Relaxed structures from a DFT study of In on Al's site near the interface of amorphous Al2O3 on amorphous InGaZnO4

They can include metastable forms and reference structures, such as a clean host or a free molecule. Learned potentials proposed many of the starting structures, and made any amorphous part.

A periodic cell (Al51Ga20In21O158Zn20), relaxed in r2SCAN:
270
Lattice="11 0 0 0 11 0 0 0 25.6374" pbc="T T T"
O 7.581 9.48 0.217
O 0.282 9.906 0.226
Ga 8.304 3.754 0.316
In 2.574 3.953 0.494
Zn 6.957 0.252 0.692
Zn 3.552 0.544 0.687
O 5.715 7.185 0.668
Ga 5.694 5.298 1.081
O 8.968 5.333 1.095
In 3.581 7.515 1.083
O 1.393 7.715 1.128
In 9.417 9.088 1.052
O 5.839 3.224 1.175
In 10.949 6.141 1.171
O 3.84 5.388 1.315
O 3.071 2.206 1.639
O 9.087 2.665 1.61
Zn 10.994 2.884 1.641
O 3.345 9.81 1.589
O 0.397 0.958 1.734
Zn 1.466 9.643 1.836
O 0.928 4.472 2.175
O 5.821 0.287 2.349
O 9.643 7.544 2.533
O 8.787 10.6 2.459
Ga 5.801 2.117 2.578
O 6.393 5.552 2.867
Zn 8.443 5.819 2.954
Ga 10.361 0.3 3.091
O 4.293 7.699 3.091
Ga 2.838 2.031 3.438
Zn 8.854 2.883 3.511
O 0.398 9.729 3.491
In 4.268 9.882 3.488
O 1.054 6.723 3.699
O 7.164 2.091 3.824
O 4.591 2.686 3.886
Zn 4.982 4.699 3.974
Ga 1.333 4.881 3.967
Ga 10.733 7.983 3.971
O 2.893 0.361 4.143
In 7.373 10.924 4.139
O 9.354 4.56 4.254
Zn 2.874 7.124 4.286
In 6.03 7.325 4.294
O 1.621 3.014 4.353
O 10.102 1.471 4.485
O 6.023 9.389 4.455
O 3.199 5.191 4.56
O 7.927 6.908 5
Zn 1.591 10.198 5.041
O 2.952 8.847 5.126
Ga 5.703 2.433 5.505
O 6.164 4.239 5.53
O 8.769 10.08 5.484
Zn 0.11 2.965 5.645
O 10.65 8.136 5.768
O 6.554 0.891 5.934
O 0.839 4.924 5.893
In 8.284 5.004 5.962
O 5.035 6.839 6.114
In 2.776 4.066 6.383
In 9.763 0.563 6.5
O 4.123 2.35 6.579
In 8.664 8.256 6.6
Zn 0.282 6.551 6.742
O 0.815 10.757 6.735
In 3.873 8.324 6.936
O 9.703 2.656 7.013
Zn 2.717 0.946 7.104
O 1.475 2.537 7.157
O 4.103 10.431 7.324
Zn 5.637 5.403 7.354
O 9.399 6.318 7.382
O 1.732 7.695 7.612
In 6.316 10.857 7.684
O 7.427 4.457 7.784
O 7.016 8.841 7.779
Ga 0.802 9.303 7.906
O 3.977 4.531 8.033
O 8.403 0.448 8.142
In 8.069 2.588 8.512
Ga 4.391 2.732 8.534
O 6.062 1.927 8.634
O 10.102 9.062 8.618
In 0.223 3.084 8.766
Zn 8.516 5.548 9.029
O 4.178 8.348 9.03
O 3.282 1.219 9.12
O 5.925 6.107 9.235
Ga 3.853 10.242 9.25
O 1.936 9.777 9.364
O 10.898 1.155 9.516
O 9.431 3.843 9.635
Zn 2.262 7.6 9.574
In 6.303 8.151 9.623
O 5.662 10.482 9.793
O 1.649 3.949 9.981
In 9.303 10.971 9.991
Zn 1.585 0.53 10.084
Ga 9.984 7.931 10.149
O 8.337 7.075 10.225
Ga 4.689 5.288 10.298
O 4.53 3.412 10.371
O 0.497 6.963 10.39
Zn 6.065 1.341 10.565
O 8.045 1.578 10.598
O 3.217 6.419 10.766
Ga 2.831 2.996 11.094
O 9.693 9.422 11.287
In 1.243 5.392 11.631
O 2.137 1.406 11.661
In 9.211 2.93 11.686
O 5.995 8.402 11.724
O 3.527 9.395 11.832
Ga 4.313 7.53 11.948
O 5.427 5.878 12.005
Zn 7.474 6.409 11.994
O 5.352 1.173 12.329
O 10.944 3.781 12.285
O 8.132 4.618 12.396
Zn 5.304 10.206 12.372
O 2.803 4.155 12.488
O 10.135 1.091 12.786
Ga 0.966 1.278 13.051
Ga 9.818 9.048 13.095
O 0.562 8.39 13.24
Zn 4.283 4.888 13.305
O 8.396 7.77 13.257
Ga 2.363 9.15 13.252
O 3.278 7.349 13.473
Ga 5.984 2.101 13.743
O 7.825 2.268 13.826
O 0.854 5.588 13.764
O 1.615 10.774 13.891
Al 0.144 4.021 14.058
O 5.906 3.959 14.117
Al 7.911 4.122 14.06
O 6.361 10.09 14.143
O 1.032 2.526 14.357
Ga 7.103 8.43 14.354
O 9.476 9.918 14.681
In 9.339 1.079 14.797
O 9.544 3.847 14.868
In 0.656 7.196 14.932
O 7.551 5.58 15.081
O 3.11 9.166 15.106
O 4.078 5.596 15.228
O 5.678 7.455 15.23
Al 3.764 7.463 15.255
O 5.403 1.447 15.409
Al 5.81 5.341 15.481
Al 1.983 10.421 15.613
Al 6.24 10.902 15.718
O 3.118 3.32 15.872
Al 1.433 2.487 16.11
Al 2.544 4.974 16.148
O 2.228 6.809 16.147
O 10.027 7.33 16.117
O 0.756 4.256 16.217
O 7.871 8.35 16.179
O 7.891 0.273 16.279
O 2.261 0.955 16.332
Al 8.46 6.508 16.341
Al 9.693 9.096 16.315
O 0.504 9.621 16.311
O 10.551 1.86 16.465
Al 4.623 2.692 16.471
Al 9.854 3.559 16.696
O 5.731 4.083 16.802
O 5.497 9.759 16.806
Al 6.215 8.051 17.014
O 8.05 2.795 17.251
O 8.962 5.064 17.27
O 6.86 6.343 17.42
O 4.239 7.661 17.411
Al 7.269 4.328 17.666
O 2.732 10.13 17.721
Al 7.903 1.155 17.815
O 2.659 5.113 17.933
Al 4.211 9.351 17.914
O 4.312 1.866 17.966
Al 1.004 9.576 18.029
O 1.559 2.52 18.094
Al 2.643 1.018 18.174
Al 2.762 6.861 18.196
O 10.085 9.127 18.374
O 10.344 3.464 18.528
O 1.368 7.949 18.525
Al 1.199 4.271 18.61
O 6.497 0.51 18.675
Al 10.905 1.766 18.695
O 6.731 8.467 18.735
O 0.852 0.156 18.839
O 9.329 0.821 18.791
O 0.157 5.711 18.849
Al 9.489 5.007 19.196
Al 7.243 6.78 19.209
Al 10.731 7.393 19.208
O 8.986 6.828 19.297
O 7.481 4.715 19.387
Al 5.126 1.484 19.515
Al 9.482 10.287 19.641
O 4.565 9.364 19.674
Al 6.396 9.943 19.815
O 3.327 0.863 19.926
O 3.43 6.771 19.902
O 1.866 4.217 20.343
O 5.946 6.373 20.359
O 0.461 1.871 20.477
O 5.988 2.785 20.471
O 8.011 10.146 20.521
Al 0.996 0.157 20.728
Al 4.833 7.747 20.727
Al 6.157 4.608 20.801
O 5.581 0.34 20.913
O 9.783 4.708 20.933
O 0.121 7.467 20.945
O 2.087 9.727 20.857
Al 2.947 5.473 20.997
Al 3.766 10.452 20.989
O 10.471 10.301 21.057
Al 1.3 2.988 21.484
O 6.213 8.755 21.466
O 4.368 4.569 21.618
Al 6.604 1.653 21.842
Al 0.063 5.779 21.79
Al 1.675 8.143 21.752
O 3.628 8.22 22.014
O 1.829 6.263 22.127
Al 7.591 9.603 22.154
O 8.274 2.333 22.256
O 7.198 4.848 22.31
Al 8.887 4.191 22.387
O 1.008 0.421 22.543
O 2.69 2.444 22.511
O 0.424 3.96 22.638
O 3.871 10.919 22.786
Al 4.137 3.377 22.916
Al 10.614 10.208 22.866
O 6.991 0.092 23.025
O 9.066 9.068 22.997
O 5.611 2.408 23.134
O 9.797 5.943 23.074
Al 2.469 0.845 23.319
O 0.762 8.812 23.263
O 5.031 6.413 23.625
Al 4.156 7.886 23.64
Al 6.59 5.747 23.719
Al 9.289 7.453 23.769
Al 5.355 10.815 23.765
Al 8.713 1.721 23.881
O 10.003 0.523 24.181
O 9.313 3.546 24.209
O 7.589 7.156 24.199
Al 0.101 3.935 24.334
O 5.369 9.106 24.255
O 4.057 3.481 24.686
O 2.837 8.038 24.767
O 2.148 0.535 24.979
Al 5.713 2.646 25.026
Al 1.052 8.379 25.009
O 6.701 4.6 25.106
O 5.2 0.81 25.239
O 7.507 1.949 25.186
O 0.995 5.153 25.211
O 10.269 7.655 25.236
Al 6.569 8.213 25.21
O 0.58 2.574 25.344
Al 0.439 0.74 25.502

A periodic cell (Al51Ga20In21O158Zn20), relaxed in r2SCAN:
270
Lattice="11 0 0 0 11 0 0 0 25.6374" pbc="T T T"
O 7.572 9.47 0.23
O 0.281 9.9 0.22
Ga 8.304 3.737 0.3
In 2.571 3.958 0.482
Zn 6.937 0.243 0.682
Zn 3.54 0.551 0.685
O 5.719 7.18 0.68
Ga 5.695 5.293 1.077
O 8.967 5.318 1.081
In 3.586 7.514 1.085
O 1.393 7.708 1.132
In 9.414 9.087 1.053
O 5.826 3.221 1.171
In 10.943 6.134 1.153
O 3.84 5.386 1.32
O 3.071 2.215 1.639
O 9.085 2.66 1.609
Zn 10.995 2.889 1.624
O 3.345 9.817 1.595
O 0.393 0.959 1.724
Zn 1.466 9.643 1.823
O 0.922 4.482 2.175
O 5.831 0.291 2.361
O 9.65 7.536 2.535
O 8.794 10.591 2.477
Ga 5.805 2.123 2.575
O 6.408 5.556 2.864
Zn 8.452 5.811 2.935
Ga 10.367 0.308 3.089
O 4.31 7.711 3.093
Ga 2.855 2.046 3.436
Zn 8.861 2.892 3.506
O 0.408 9.737 3.486
In 4.276 9.897 3.486
O 1.08 6.739 3.718
O 7.165 2.109 3.828
O 4.607 2.703 3.891
Zn 5.002 4.712 3.972
Ga 1.351 4.898 3.96
Ga 10.745 7.988 3.963
In 7.384 10.933 4.145
O 2.912 0.386 4.162
O 1.638 3.035 4.341
O 9.365 4.568 4.253
Zn 2.897 7.143 4.298
In 6.05 7.343 4.287
O 10.109 1.48 4.488
O 6.025 9.41 4.477
O 3.221 5.207 4.559
O 7.941 6.933 5.011
Zn 1.595 10.213 5.031
O 2.972 8.875 5.121
Ga 5.752 2.455 5.497
O 6.191 4.269 5.538
O 8.774 10.097 5.503
Zn 0.129 2.97 5.619
O 10.669 8.157 5.76
O 0.863 4.933 5.902
O 6.623 0.929 5.958
In 8.305 5.034 5.961
O 5.054 6.864 6.113
In 2.81 4.085 6.373
In 9.771 0.573 6.514
O 4.175 2.378 6.58
In 8.69 8.275 6.606
Zn 0.322 6.579 6.728
O 0.823 10.783 6.723
In 3.918 8.375 6.921
O 9.745 2.667 7.025
Zn 2.768 0.968 7.075
O 1.521 2.531 7.119
O 4.144 10.484 7.317
Zn 5.662 5.431 7.352
O 9.435 6.342 7.379
O 1.771 7.74 7.59
In 6.376 10.895 7.705
O 7.468 4.485 7.796
O 7.045 8.87 7.788
Ga 0.821 9.334 7.892
O 4.002 4.555 8.035
O 8.453 0.48 8.197
In 8.109 2.627 8.536
Ga 4.437 2.759 8.524
O 6.106 1.961 8.644
O 10.128 9.092 8.61
In 0.26 3.069 8.706
Zn 8.557 5.594 9.023
O 4.221 8.407 9.017
O 3.315 1.265 9.147
O 5.961 6.143 9.232
Ga 3.898 10.303 9.237
O 1.975 9.821 9.342
Zn 2.322 7.7 9.548
O 10.944 1.185 9.555
O 9.517 3.898 9.632
In 6.333 8.189 9.63
O 5.7 10.532 9.803
O 1.669 3.89 9.967
In 9.332 0.054 10.08
Zn 1.624 0.542 10.12
Ga 10.014 7.98 10.136
O 8.377 7.104 10.242
Ga 4.738 5.311 10.298
O 0.554 7.038 10.345
O 4.581 3.438 10.369
Zn 6.115 1.398 10.59
O 8.091 1.688 10.626
O 3.249 6.458 10.716
Ga 2.896 2.974 11.079
O 9.752 9.452 11.316
In 1.362 5.437 11.454
O 2.163 1.423 11.709
In 9.321 3.085 11.669
O 5.991 8.45 11.716
O 3.505 9.413 11.834
Ga 4.329 7.564 11.946
O 5.429 5.913 12.003
Zn 7.472 6.409 12.001
O 5.355 1.209 12.332
O 2.808 4.208 12.416
O 10.885 4.289 12.375
O 8.068 4.598 12.396
Zn 5.287 10.243 12.385
O 10.155 1.298 12.726
Ga 0.985 1.28 13.095
Ga 9.819 8.961 13.108
O 0.547 8.225 13.237
Ga 2.338 9.118 13.245
Zn 4.247 4.94 13.324
O 8.362 7.757 13.256
O 3.275 7.348 13.453
Ga 5.958 2.127 13.774
O 7.797 2.288 13.916
O 1.479 10.706 13.884
O 5.857 3.974 14.113
Al 0.179 4.091 14.1
Al 7.912 4.128 14.081
O 6.35 10.117 14.139
O 1.003 2.566 14.364
O 1.331 5.362 14.422
Ga 7.086 8.452 14.366
O 9.478 9.912 14.646
In 9.301 1.068 14.778
O 9.57 3.935 14.869
In 0.676 7.199 15.025
O 7.51 5.575 15.086
O 3.124 9.207 15.051
O 4.064 5.627 15.223
O 5.665 7.494 15.219
Al 3.78 7.495 15.253
O 5.348 1.457 15.418
Al 5.776 5.317 15.499
Al 1.949 10.391 15.619
Al 6.204 10.919 15.724
O 3.032 3.332 15.866
Al 2.421 5.022 15.99
O 9.978 7.309 16.09
Al 1.368 2.458 16.155
O 2.28 6.953 16.226
O 7.851 8.352 16.181
O 7.87 0.235 16.278
O 2.22 0.933 16.314
Al 9.646 9.083 16.317
O 0.483 9.557 16.304
O 10.484 1.812 16.396
Al 8.423 6.478 16.358
Al 4.536 2.705 16.48
O 0.641 4.143 16.535
Al 9.824 3.519 16.731
O 5.688 4.066 16.812
O 5.473 9.776 16.812
Al 6.188 8.057 17.024
O 8.004 2.759 17.231
O 8.914 5.029 17.284
O 6.831 6.341 17.418
O 4.287 7.671 17.435
Al 7.233 4.285 17.674
O 2.695 10.094 17.698
Al 7.888 1.123 17.814
O 2.627 5.12 17.833
Al 4.196 9.355 17.924
O 4.261 1.843 17.965
Al 0.966 9.529 18.038
O 1.503 2.429 18.14
Al 2.762 6.849 18.143
Al 2.604 0.975 18.183
O 10.048 9.093 18.359
Al 1.158 4.256 18.46
O 10.234 3.381 18.586
O 1.337 7.913 18.555
O 6.473 0.498 18.681
O 6.73 8.467 18.74
O 9.306 0.777 18.798
Al 10.874 1.737 18.798
O 0.815 0.097 18.872
O 0.105 5.662 18.852
Al 9.451 4.956 19.214
Al 7.219 6.77 19.206
Al 10.706 7.341 19.22
O 8.957 6.794 19.309
O 7.438 4.683 19.391
Al 5.095 1.462 19.512
Al 9.465 10.243 19.646
O 4.551 9.352 19.68
Al 6.381 9.93 19.824
O 3.308 0.817 19.926
O 3.425 6.75 19.866
O 1.856 4.185 20.266
O 5.933 6.361 20.364
O 0.44 1.816 20.54
O 5.95 2.766 20.471
O 7.995 10.131 20.535
Al 4.81 7.724 20.715
Al 0.979 0.101 20.756
Al 6.126 4.592 20.795
O 5.563 0.323 20.92
Al 2.921 5.441 20.932
O 2.077 9.684 20.869
O 9.746 4.684 20.957
O 0.082 7.434 20.958
Al 3.752 10.419 21
O 10.449 10.254 21.07
Al 1.313 2.991 21.444
O 6.19 8.741 21.474
O 4.342 4.558 21.603
Al 1.656 8.098 21.745
Al 6.576 1.637 21.834
Al 0.046 5.744 21.791
O 3.618 8.186 22.012
O 1.821 6.23 22.087
O 8.245 2.311 22.249
Al 7.573 9.582 22.162
O 7.168 4.827 22.312
Al 8.844 4.157 22.388
O 2.681 2.414 22.49
O 1 0.349 22.572
O 0.455 3.956 22.62
O 3.858 10.893 22.795
Al 4.117 3.365 22.902
Al 10.596 10.163 22.877
O 6.984 0.079 23.037
O 9.045 9.044 23.013
O 5.592 2.393 23.133
O 9.804 5.911 23.104
Al 2.457 0.826 23.317
O 0.738 8.755 23.266
Al 4.151 7.871 23.638
Al 6.578 5.735 23.719
O 5.017 6.395 23.655
Al 9.287 7.428 23.775
Al 5.345 10.801 23.767
Al 8.687 1.687 23.868
O 9.982 0.501 24.185
O 9.304 3.518 24.189
O 7.584 7.137 24.203
Al 0.092 3.935 24.308
O 5.366 9.092 24.258
O 4.044 3.473 24.675
O 2.837 8.037 24.772
O 2.142 0.544 24.983
Al 5.701 2.641 25.018
Al 1.049 8.363 25.01
O 6.698 4.586 25.104
O 5.192 0.8 25.242
O 7.496 1.941 25.186
O 0.991 5.146 25.2
Al 6.568 8.2 25.211
O 0.562 2.574 25.33
O 10.258 7.647 25.25
Al 0.426 0.738 25.488

A periodic cell (Al51Ga20In21O158Zn20, charge +1, net moment 1 μB), relaxed in r2SCAN:
270
Lattice="11 0 0 0 11 0 0 0 25.6374" pbc="T T T"
O 7.567 9.472 0.22
O 0.267 9.896 0.211
Ga 8.289 3.724 0.299
In 2.552 3.958 0.491
Zn 6.94 0.242 0.712
Zn 3.526 0.546 0.694
O 5.695 7.17 0.677
Ga 5.675 5.283 1.084
O 8.955 5.312 1.06
In 3.562 7.508 1.102
O 1.374 7.708 1.135
In 9.402 9.086 1.065
O 5.799 3.217 1.167
In 10.93 6.127 1.156
O 3.821 5.382 1.322
O 3.049 2.209 1.636
O 9.074 2.654 1.603
Zn 10.985 2.881 1.631
O 3.327 9.805 1.589
O 0.374 0.95 1.72
Zn 1.448 9.649 1.831
O 0.915 4.478 2.159
O 5.801 0.291 2.358
O 9.631 7.527 2.528
O 8.761 10.604 2.456
Ga 5.774 2.123 2.576
O 6.393 5.551 2.859
Zn 8.431 5.806 2.923
Ga 10.338 0.307 3.084
O 4.291 7.704 3.099
Ga 2.831 2.045 3.437
Zn 8.839 2.893 3.503
O 0.374 9.732 3.476
In 4.249 9.892 3.491
O 1.06 6.732 3.707
O 7.143 2.11 3.817
O 4.581 2.704 3.892
Zn 4.981 4.715 3.973
Ga 1.333 4.893 3.958
Ga 10.724 7.979 3.962
In 7.356 10.938 4.145
O 2.881 0.38 4.151
O 9.351 4.572 4.237
O 1.598 3.031 4.319
Zn 2.876 7.136 4.31
In 6.034 7.345 4.289
O 10.081 1.481 4.476
O 6.001 9.411 4.476
O 3.198 5.201 4.562
O 7.925 6.936 5.003
Zn 1.564 10.21 5.027
O 2.946 8.876 5.117
Ga 5.73 2.463 5.497
O 6.175 4.274 5.529
O 8.756 10.096 5.482
Zn 0.115 2.967 5.615
O 10.653 8.16 5.756
O 0.846 4.935 5.903
O 6.6 0.935 5.952
In 8.295 5.036 5.951
O 5.027 6.865 6.107
In 2.792 4.103 6.391
In 9.748 0.574 6.497
O 4.156 2.394 6.582
In 8.669 8.279 6.596
Zn 0.303 6.582 6.729
O 0.798 10.789 6.716
In 3.898 8.382 6.918
O 9.728 2.669 7.013
Zn 2.753 0.973 7.069
O 1.507 2.533 7.109
Zn 5.652 5.437 7.341
O 4.125 10.49 7.312
O 9.415 6.349 7.373
O 1.752 7.747 7.583
In 6.354 10.898 7.697
O 7.451 4.486 7.782
O 7.027 8.876 7.78
Ga 0.801 9.34 7.884
O 3.995 4.567 8.05
O 8.432 0.485 8.178
In 8.091 2.629 8.523
Ga 4.422 2.761 8.524
O 6.089 1.961 8.638
O 10.106 9.105 8.605
In 0.236 3.068 8.689
Zn 8.529 5.6 9.011
O 4.206 8.413 9.014
O 3.299 1.269 9.146
O 5.955 6.151 9.221
Ga 3.881 10.31 9.234
O 1.955 9.828 9.333
Zn 2.305 7.714 9.54
O 10.921 1.2 9.569
O 9.497 3.906 9.618
In 6.319 8.197 9.623
O 5.685 10.532 9.802
O 1.657 3.886 9.941
In 9.312 0.046 10.051
Zn 1.603 0.547 10.11
Ga 9.992 7.983 10.122
O 8.357 7.107 10.236
Ga 4.715 5.314 10.264
O 0.535 7.047 10.329
O 4.567 3.44 10.37
Zn 6.104 1.402 10.581
O 8.079 1.685 10.614
O 3.23 6.459 10.7
Ga 2.879 2.975 11.065
O 9.73 9.455 11.305
In 1.339 5.435 11.407
In 9.306 3.088 11.643
O 2.151 1.425 11.702
O 5.98 8.448 11.719
O 3.491 9.414 11.818
Ga 4.313 7.564 11.927
O 5.406 5.912 11.984
Zn 7.451 6.403 11.98
O 5.346 1.21 12.323
O 2.765 4.208 12.405
O 10.87 4.295 12.354
O 8.059 4.599 12.395
Zn 5.277 10.246 12.361
O 10.139 1.318 12.732
Ga 0.971 1.292 13.08
Ga 9.8 8.959 13.088
O 0.532 8.228 13.23
Ga 2.324 9.122 13.225
Zn 4.216 4.941 13.289
O 8.354 7.743 13.256
O 3.258 7.355 13.44
Ga 5.949 2.131 13.757
O 7.784 2.299 13.931
O 1.456 10.709 13.863
O 5.826 3.978 14.093
Al 0.169 4.091 14.07
Al 7.918 4.128 14.077
O 6.338 10.117 14.13
Ga 7.061 8.448 14.337
O 0.985 2.568 14.366
O 1.312 5.351 14.441
O 9.472 9.917 14.626
In 9.298 1.077 14.767
O 9.572 3.95 14.873
In 0.667 7.197 15.007
O 3.101 9.211 15.044
O 7.497 5.556 15.101
O 4.037 5.629 15.203
Al 3.767 7.498 15.229
O 5.655 7.484 15.212
O 5.345 1.464 15.408
Al 5.749 5.302 15.451
Al 1.921 10.401 15.586
Al 6.202 10.925 15.709
O 3.015 3.334 15.873
Al 2.408 5.024 15.986
O 9.986 7.313 16.116
Al 1.353 2.459 16.152
O 2.271 6.963 16.222
O 7.847 8.35 16.159
O 7.869 0.242 16.271
O 2.205 0.928 16.308
Al 8.418 6.482 16.343
Al 9.63 9.092 16.28
O 0.464 9.578 16.306
O 10.472 1.819 16.407
Al 4.534 2.717 16.457
O 0.631 4.149 16.568
Al 9.815 3.531 16.731
O 5.673 4.089 16.802
O 5.479 9.784 16.808
Al 6.189 8.061 17.015
O 7.996 2.784 17.234
O 8.925 5.053 17.305
O 6.854 6.359 17.441
O 4.292 7.682 17.431
Al 7.222 4.32 17.659
O 2.694 10.102 17.72
Al 7.886 1.14 17.801
O 2.608 5.132 17.842
O 4.264 1.851 17.941
Al 4.2 9.367 17.919
Al 0.968 9.538 18.027
O 1.492 2.417 18.142
Al 2.764 6.865 18.109
Al 2.612 0.983 18.163
Al 1.141 4.243 18.447
O 10.04 9.068 18.374
O 1.323 7.91 18.547
O 10.227 3.383 18.598
O 6.476 0.514 18.681
O 6.741 8.485 18.74
O 9.296 0.772 18.795
Al 10.863 1.73 18.787
O 0.793 0.084 18.885
O 0.094 5.655 18.928
Al 10.677 7.351 19.13
Al 9.42 4.932 19.242
Al 7.217 6.79 19.217
O 7.434 4.69 19.393
O 8.96 6.796 19.394
Al 5.096 1.489 19.484
Al 9.458 10.24 19.643
O 4.551 9.367 19.682
O 3.429 6.77 19.834
Al 6.385 9.945 19.815
O 3.307 0.857 19.908
O 1.843 4.157 20.246
O 5.922 6.372 20.365
O 0.411 1.805 20.547
O 5.926 2.783 20.468
O 7.992 10.142 20.549
Al 4.799 7.738 20.715
Al 0.968 0.094 20.752
Al 6.103 4.603 20.786
Al 2.917 5.427 20.829
O 5.55 0.34 20.908
O 0.105 7.428 20.949
O 2.116 9.713 20.879
O 9.705 4.614 20.988
Al 3.782 10.489 20.977
O 10.469 10.173 21.06
Al 1.321 2.966 21.436
O 6.169 8.753 21.479
O 4.294 4.569 21.589
Al 6.535 1.636 21.832
Al 10.979 5.635 21.823
Al 1.726 8.191 21.798
O 1.717 6.285 21.913
O 3.597 8.117 22.04
O 8.207 2.274 22.238
Al 7.556 9.581 22.17
O 7.126 4.815 22.311
Al 8.755 4.075 22.384
O 2.681 2.39 22.477
O 0.983 0.342 22.566
O 0.523 3.99 22.623
O 3.856 10.88 22.789
Al 4.095 3.372 22.902
Al 10.58 10.161 22.888
O 6.963 0.075 23.045
O 9.037 9.03 23.003
O 5.572 2.405 23.13
O 9.79 5.934 23.101
Al 2.448 0.81 23.317
O 0.742 8.757 23.263
Al 6.559 5.723 23.733
O 4.99 6.354 23.659
Al 4.154 7.843 23.668
Al 9.258 7.426 23.798
Al 5.33 10.785 23.788
Al 8.648 1.646 23.865
O 9.292 3.499 24.141
O 9.959 0.48 24.169
O 7.557 7.133 24.206
Al 0.076 3.92 24.305
O 5.352 9.075 24.267
O 4.016 3.473 24.671
O 2.813 8.006 24.765
O 2.13 0.532 24.98
Al 5.675 2.637 25.021
Al 1.032 8.359 25.025
O 6.689 4.571 25.103
O 5.175 0.798 25.243
O 7.48 1.937 25.186
O 0.971 5.141 25.186
Al 6.558 8.198 25.232
O 0.534 2.559 25.319
O 10.245 7.65 25.25
Al 0.415 0.73 25.492
